Relaxed structures from a DFT study of a Si dangling bond (backed by three O) near the interface of SiO2 on Si(001) (model 2)

They can include metastable forms and reference structures, such as a clean host or a free molecule. Learned potentials proposed many of the starting structures, and made any amorphous part.

A reaction's end (H9NO84Si167), relaxed in HSE06:
261
Lattice="12.1738 0 0 0 12.1738 0 0.0833 -0.0539 29.9199" pbc="T T T"
H 12.101 8.161 0.076
Si 9.047 6.94 0.232
Si 7.027 10.743 0.564
Si 4.104 5.252 0.685
O 7.837 7.925 0.692
Si 0.93 0.402 0.844
O 8.595 5.571 0.961
Si 10.049 3.005 1.113
O 3.891 6.8 1.089
Si 11.144 7.745 1.114
H 3.521 1.225 1.183
Si 0.009 4.093 1.24
O 2.044 11.426 1.174
Si 4.908 1.753 1.254
Si 10.91 11.635 1.291
O 2.988 9.098 1.909
Si 7.311 8.84 1.964
Si 6.152 0.048 2.236
Si 1.128 2.335 2.311
Si 8.733 4.587 2.26
Si 4.74 3.76 2.385
Si 3.544 7.651 2.436
Si 9.922 1.146 2.503
Si 12.045 6.063 2.484
Si 10.992 9.645 2.489
Si 2.514 10.56 2.475
Si 5.589 8.003 3.529
Si 6.738 4.268 3.554
Si 9.03 9.185 3.639
Si 4.356 11.492 3.631
Si 7.931 0.658 3.655
Si 2.956 3.003 3.688
Si 1.793 6.673 3.714
Si 10.272 5.454 3.843
Si 0.636 10.215 3.844
Si 11.648 1.811 3.889
Si 6.131 6.124 4.909
Si 3.68 1.162 4.982
Si 7.309 2.474 5.004
Si 4.941 9.714 5.033
Si 8.493 10.991 5.031
Si 2.392 4.835 5.058
Si 9.638 7.348 5.058
Si 0.049 12.102 5.137
Si 10.974 3.652 5.172
Si 1.224 8.423 5.18
Si 4.292 5.475 6.313
Si 1.897 0.56 6.421
Si 5.487 1.826 6.357
Si 9.114 3.029 6.435
Si 7.857 6.699 6.415
Si 11.502 7.882 6.44
Si 3.105 9.089 6.412
Si 6.708 10.357 6.416
Si 10.339 11.535 6.41
Si 0.621 4.268 6.494
Si 6.098 0.01 7.743
Si 4.885 3.656 7.719
Si 3.683 7.266 7.748
Si 9.743 1.188 7.765
Si 1.255 2.394 7.772
Si 8.504 4.869 7.769
Si 12.145 6.086 7.822
Si 7.282 8.527 7.774
Si 10.941 9.724 7.785
Si 2.486 10.917 7.776
Si 7.926 0.579 9.11
Si 11.59 1.773 9.116
Si 3.072 3.033 9.115
Si 6.691 4.244 9.125
Si 1.837 6.711 9.12
Si 5.467 7.912 9.132
Si 9.112 9.114 9.125
Si 0.625 10.328 9.113
Si 4.295 11.568 9.119
Si 10.322 5.456 9.155
Si 3.674 1.199 10.488
Si 7.294 2.384 10.46
Si 10.95 3.593 10.457
Si 2.448 4.87 10.451
Si 6.105 6.095 10.471
Si 9.731 7.312 10.487
Si 1.231 8.532 10.502
Si 4.875 9.754 10.485
Si 8.532 10.941 10.486
Si 12.201 12.129 10.505
Si 9.124 2.951 11.803
Si 0.607 4.245 11.777
Si 4.28 5.478 11.807
Si 7.916 6.726 11.845
Si 11.55 7.936 11.845
Si 6.701 10.365 11.832
Si 1.866 0.56 11.866
Si 5.492 1.785 11.859
Si 3.05 9.184 11.857
Si 10.37 11.497 11.861
Si 1.255 2.436 13.123
Si 8.507 4.815 13.075
Si 12.13 6.065 13.114
Si 3.697 7.333 13.125
Si 9.717 1.127 13.197
Si 4.912 3.653 13.16
Si 7.358 8.6 13.205
Si 10.988 9.718 13.313
Si 2.437 10.94 13.338
Si 6.04 12.12 13.254
Si 11.605 1.786 14.429
Si 10.278 5.416 14.441
Si 1.81 6.736 14.354
Si 3.09 3.031 14.475
Si 6.75 4.256 14.51
Si 5.526 7.957 14.493
Si 7.88 0.508 14.583
Si 9.141 9.164 14.687
Si 4.273 11.493 14.738
Si 0.608 10.342 14.753
Si 2.555 4.979 15.657
Si 7.407 2.431 15.833
Si 10.978 3.59 15.752
Si 6.367 6.198 15.785
Si 9.409 7.105 15.836
Si 3.671 1.28 15.938
Si 12.16 0.143 15.997
Si 1.169 8.34 15.95
Si 4.868 9.561 16.101
Si 8.496 10.98 16.145
O 7.879 6.648 16.403
Si 0.622 4.477 16.909
Si 4.236 6.029 16.988
Si 11.493 7.275 17.09
Si 10.113 0.276 17.225
Si 5.568 1.98 17.174
Si 9.358 2.597 17.16
Si 1.8 0.919 17.323
Si 3.219 8.21 17.266
Si 6.753 9.959 17.53
O 12.124 5.84 17.551
O 5.325 3.335 18.038
O 6.006 0.842 18.238
H 2.169 11.971 18.222
Si 1.472 3.011 18.479
O 11.343 8.055 18.496
O 9.136 3.362 18.619
Si 4.282 4.403 18.658
O 3.007 8.492 18.875
O 2.905 3.612 18.991
Si 6.022 11.607 19.01
O 9.964 10.166 19.125
Si 7.297 8.402 19.343
O 8.855 7.874 19.427
Si 10.517 11.663 19.383
O 6.288 7.122 19.497
Si 10.277 8.648 19.523
O 4.544 11.37 19.634
O 0.497 2.961 19.77
O 12.079 11.711 19.853
O 4.888 4.939 20.056
Si 8.92 3.2 20.219
O 7.075 11.696 20.241
O 7.92 1.967 20.485
Si 2.955 8.309 20.485
H 7.062 9.225 20.549
O 9.657 0.044 20.64
Si 5.4 6.353 20.633
O 2.342 0.019 20.808
O 10.336 2.886 20.919
O 1.467 7.877 20.94
O 11.022 8.674 20.944
Si 8.135 0.457 21.009
O 8.252 4.477 20.965
O 4.099 7.262 20.98
Si 3.662 11.258 20.977
Si 11.919 2.779 21.176
O 3.243 9.722 21.189
Si 0.764 12.125 21.176
Si 12.223 7.915 21.72
O 0.203 1.345 21.753
O 11.707 6.393 21.824
O 6.318 5.963 21.918
O 4.548 11.686 22.249
O 0.129 3.879 22.272
Si 7.332 4.74 22.287
O 0.631 11.019 22.315
H 9.067 7.459 22.367
H 7.951 0.334 22.457
O 6.56 3.374 22.707
H 9.042 9.017 22.821
Si 11.997 5.295 22.959
N 8.841 8.078 23.133
O 0.15 8.656 23.161
H 7.843 8.021 23.283
O 8.221 5.144 23.579
Si 12.219 10.22 23.57
O 1.13 5.788 23.745
Si 4.594 -0.009 23.784
O 4.965 1.553 23.757
O 10.703 10.742 23.812
O 10.793 5.276 24.01
Si 6.104 2.633 24.076
O 3.144 11.907 24.445
Si 9.408 4.784 24.626
O 5.706 11.385 24.642
O 7.331 1.872 24.823
O 9.557 3.176 24.783
O 8.195 10.65 24.808
O 0.96 10.5 24.88
O 5.473 3.753 25.04
O 3.222 5.225 25.029
O 5.593 6.364 24.97
O 6.314 8.877 24.993
Si 9.721 11.095 25.05
O 9.654 0.538 25.238
Si 1.639 5.406 25.213
Si 6.719 10.391 25.384
Si 8.825 1.913 25.46
Si 4.734 5.096 25.493
Si 2.374 10.981 25.512
O 0.967 3.983 25.64
Si 6.026 7.597 25.918
O 3.289 9.712 25.917
O 9.169 5.469 26.075
O 1.271 6.622 26.22
O 10.305 10.198 26.253
O 2.9 2.453 26.564
Si 1.371 2.912 26.792
O 7.341 7.234 26.775
O 0.439 1.564 26.859
O 4.823 7.9 26.949
O 2.131 11.766 26.898
O 8.737 2.198 27.045
O 6.653 10.543 27.01
O 4.738 5.134 27.108
H 3.611 2.624 27.187
Si 8.26 6.017 27.294
Si 3.709 8.995 27.314
O 12.008 8.506 27.518
Si 1.075 7.431 27.609
Si 11.121 9.878 27.595
Si 0.891 0.233 27.699
O 7.299 4.795 27.779
O 12.002 11.208 27.882
O 2.406 8.295 27.958
O 5.419 2.901 28.104
O 1.16 3.694 28.173
Si 5.764 4.491 28.159
O 5.474 0.28 28.306
O 4.41 10.037 28.349
Si 5.817 10.859 28.389
O 9.284 0.152 28.54
O 9.131 6.575 28.546
Si 8.856 1.711 28.563
O 0.899 6.278 28.749
O 10.001 9.788 28.786
Si 5.843 1.661 29.069
O 1.265 0.734 29.195
O 7.436 1.795 29.321
Si 1.297 4.794 29.323
O 9.844 2.651 29.427
O 5.468 5.116 29.609
Si 9.392 11.089 29.615
O 2.857 4.745 29.803

A reaction's end (H9NO84Si167), relaxed in HSE06:
261
Lattice="12.1738 0 0 0 12.1738 0 0.0833 -0.0539 29.9199" pbc="T T T"
H 12.111 8.16 0.084
Si 9.054 6.931 0.234
Si 7.031 10.735 0.58
Si 4.111 5.245 0.686
O 7.842 7.912 0.7
Si 0.941 0.405 0.85
O 8.609 5.557 0.957
O 3.895 6.794 1.088
Si 11.151 7.742 1.117
H 3.534 1.221 1.18
Si 10.064 3.003 1.154
O 2.051 11.424 1.176
Si 4.92 1.75 1.256
Si 0.021 4.092 1.26
Si 10.919 11.639 1.301
O 2.995 9.096 1.908
Si 7.319 8.83 1.971
Si 6.159 0.047 2.243
Si 1.139 2.332 2.323
Si 8.74 4.59 2.271
Si 4.748 3.756 2.387
Si 3.55 7.648 2.434
Si 9.932 1.139 2.528
Si 12.053 6.067 2.492
Si 10.998 9.643 2.491
Si 2.521 10.557 2.477
Si 5.593 8.001 3.529
Si 6.742 4.269 3.557
Si 9.036 9.184 3.641
Si 4.361 11.492 3.633
Si 7.936 0.656 3.664
Si 2.967 3.002 3.692
Si 1.801 6.675 3.717
Si 10.278 5.46 3.849
Si 0.643 10.214 3.845
Si 11.661 1.81 3.903
Si 6.134 6.124 4.91
Si 3.686 1.161 4.985
Si 7.313 2.476 5.006
Si 4.946 9.713 5.032
Si 8.497 10.988 5.035
Si 2.397 4.835 5.058
Si 9.643 7.351 5.062
Si 0.058 12.098 5.143
Si 10.979 3.654 5.175
Si 1.23 8.424 5.182
Si 4.295 5.477 6.312
Si 1.904 0.56 6.423
Si 5.492 1.827 6.358
Si 9.117 3.031 6.434
Si 7.859 6.702 6.413
Si 11.507 7.886 6.44
Si 3.11 9.092 6.41
Si 6.711 10.357 6.415
Si 10.342 11.535 6.411
Si 0.625 4.271 6.493
Si 6.102 0.011 7.74
Si 4.887 3.658 7.716
Si 3.686 7.269 7.744
Si 9.746 1.19 7.762
Si 1.258 2.396 7.769
Si 8.504 4.872 7.766
Si 12.148 6.088 7.819
Si 7.284 8.528 7.771
Si 10.944 9.725 7.783
Si 2.491 10.918 7.775
Si 7.928 0.582 9.106
Si 11.591 1.777 9.11
Si 3.073 3.036 9.109
Si 6.692 4.248 9.12
Si 10.322 5.461 9.149
Si 1.839 6.716 9.114
Si 5.469 7.915 9.127
Si 9.113 9.117 9.121
Si 0.628 10.332 9.107
Si 4.3 11.571 9.116
Si 10.947 3.598 10.448
Si 2.448 4.875 10.441
Si 3.675 1.203 10.48
Si 7.294 2.387 10.454
Si 6.104 6.099 10.465
Si 9.73 7.315 10.481
Si 1.231 8.536 10.494
Si 4.877 9.756 10.479
Si 8.533 10.944 10.479
Si 12.201 12.133 10.497
Si 9.123 2.957 11.795
Si 0.604 4.256 11.761
Si 4.278 5.482 11.797
Si 7.913 6.729 11.837
Si 11.55 7.941 11.835
Si 3.05 9.187 11.846
Si 6.701 10.37 11.825
Si 1.866 0.564 11.853
Si 5.491 1.79 11.851
Si 10.37 11.501 11.852
Si 1.253 2.447 13.097
Si 4.913 3.659 13.149
Si 8.503 4.821 13.067
Si 12.127 6.072 13.104
Si 3.689 7.335 13.114
Si 9.716 1.132 13.185
Si 7.354 8.602 13.195
Si 6.038 12.126 13.244
Si 10.987 9.722 13.301
Si 2.437 10.943 13.322
Si 1.802 6.746 14.349
Si 11.61 1.796 14.403
Si 10.275 5.425 14.43
Si 3.08 3.046 14.451
Si 6.749 4.26 14.503
Si 5.517 7.958 14.476
Si 7.878 0.515 14.572
Si 9.139 9.166 14.673
Si 0.61 10.345 14.736
Si 4.268 11.5 14.722
Si 2.55 4.987 15.645
Si 10.978 3.595 15.728
Si 7.407 2.436 15.828
Si 6.361 6.204 15.773
Si 9.404 7.112 15.829
Si 3.657 1.294 15.906
Si 1.157 8.349 15.948
Si 12.17 0.152 15.963
Si 4.852 9.56 16.077
Si 8.493 10.98 16.124
O 7.873 6.655 16.391
Si 0.614 4.485 16.891
Si 4.23 6.041 16.975
Si 5.546 1.994 17.14
Si 9.368 2.607 17.145
Si 11.48 7.282 17.093
Si 10.127 0.274 17.178
Si 1.798 0.93 17.305
Si 3.208 8.215 17.26
O 12.118 5.846 17.535
Si 6.736 9.95 17.493
O 5.309 3.348 18.006
O 5.936 0.836 18.194
H 2.178 11.985 18.203
Si 1.46 3.023 18.463
O 11.323 8.041 18.51
O 9.175 3.399 18.595
Si 4.273 4.415 18.64
O 2.996 8.49 18.872
O 2.889 3.634 18.97
Si 6.001 11.598 18.953
O 9.979 10.175 19.126
Si 7.271 8.417 19.335
Si 10.555 11.671 19.323
O 8.828 7.897 19.422
O 6.268 7.135 19.498
Si 10.258 8.652 19.53
O 4.559 11.34 19.648
O 0.49 2.971 19.759
O 12.113 11.702 19.818
O 4.885 4.944 20.036
O 7.133 11.689 20.103
Si 8.924 3.228 20.192
O 7.914 1.996 20.405
O 9.692 0.145 20.519
Si 2.939 8.303 20.481
H 7.029 9.244 20.537
Si 5.388 6.353 20.631
O 2.357 0.011 20.829
H 4.195 2.123 20.834
Si 8.146 0.476 20.892
H 4.93 2.167 20.936
O 10.329 2.917 20.922
O 1.444 7.886 20.934
O 8.25 4.495 20.953
O 4.076 7.249 20.977
O 10.986 8.66 20.96
Si 3.675 11.242 20.99
Si 11.912 2.78 21.163
O 3.233 9.712 21.193
Si 0.77 12.118 21.157
O 0.193 1.339 21.725
Si 12.202 7.912 21.718
O 11.708 6.383 21.829
O 6.305 5.957 21.915
O 0.134 3.866 22.274
Si 7.352 4.765 22.289
O 0.603 11.014 22.296
O 4.567 11.642 22.268
N 7.845 0.279 22.532
O 6.63 3.384 22.756
H 7.509 11.551 22.826
Si 12.005 5.284 22.958
H 8.565 0.583 23.163
O 0.123 8.651 23.165
O 8.257 5.215 23.563
Si 12.221 10.22 23.567
O 1.133 5.778 23.749
Si 4.629 -0.022 23.793
O 4.99 1.539 23.766
O 10.71 10.742 23.845
O 10.809 5.276 24.024
Si 6.12 2.625 24.096
O 3.179 11.9 24.462
Si 9.413 4.785 24.618
O 5.738 11.37 24.659
O 9.536 3.172 24.756
O 0.983 10.499 24.862
O 8.216 10.584 24.854
O 7.301 1.915 24.961
O 5.43 3.745 25.023
O 5.584 6.351 24.972
O 6.312 8.86 25.003
O 3.204 5.238 25.06
Si 9.728 11.085 25.082
O 9.613 0.534 25.237
Si 1.622 5.404 25.225
Si 6.725 10.36 25.416
Si 8.824 1.935 25.506
Si 4.72 5.088 25.498
Si 2.391 10.975 25.513
O 0.954 3.978 25.652
Si 6.022 7.577 25.92
O 3.296 9.702 25.93
O 9.175 5.462 26.073
O 1.238 6.619 26.229
O 10.326 10.202 26.285
O 2.892 2.448 26.575
Si 1.364 2.908 26.803
O 7.347 7.216 26.767
O 0.437 1.556 26.869
O 2.131 11.758 26.898
O 4.83 7.888 26.962
O 6.659 10.516 27.038
O 8.839 2.232 27.083
O 4.742 5.125 27.114
H 3.608 2.63 27.189
Si 8.263 6.001 27.297
Si 3.715 8.982 27.325
O 12.012 8.503 27.544
Si 1.075 7.422 27.624
Si 11.135 9.877 27.631
Si 0.903 0.231 27.711
O 7.304 4.779 27.778
O 12.017 11.205 27.916
O 2.412 8.279 27.963
O 5.42 2.89 28.105
O 1.151 3.688 28.185
Si 5.767 4.48 28.161
O 5.487 0.267 28.318
O 4.41 10.025 28.364
Si 5.819 10.844 28.412
O 9.133 6.567 28.546
O 9.287 0.147 28.554
Si 8.886 1.713 28.593
O 0.903 6.27 28.765
O 10.007 9.785 28.812
Si 5.855 1.654 29.071
O 1.284 0.738 29.203
O 7.447 1.804 29.311
Si 1.3 4.785 29.336
O 9.867 2.638 29.471
O 5.476 5.107 29.611
Si 9.393 11.088 29.636
O 2.864 4.734 29.805
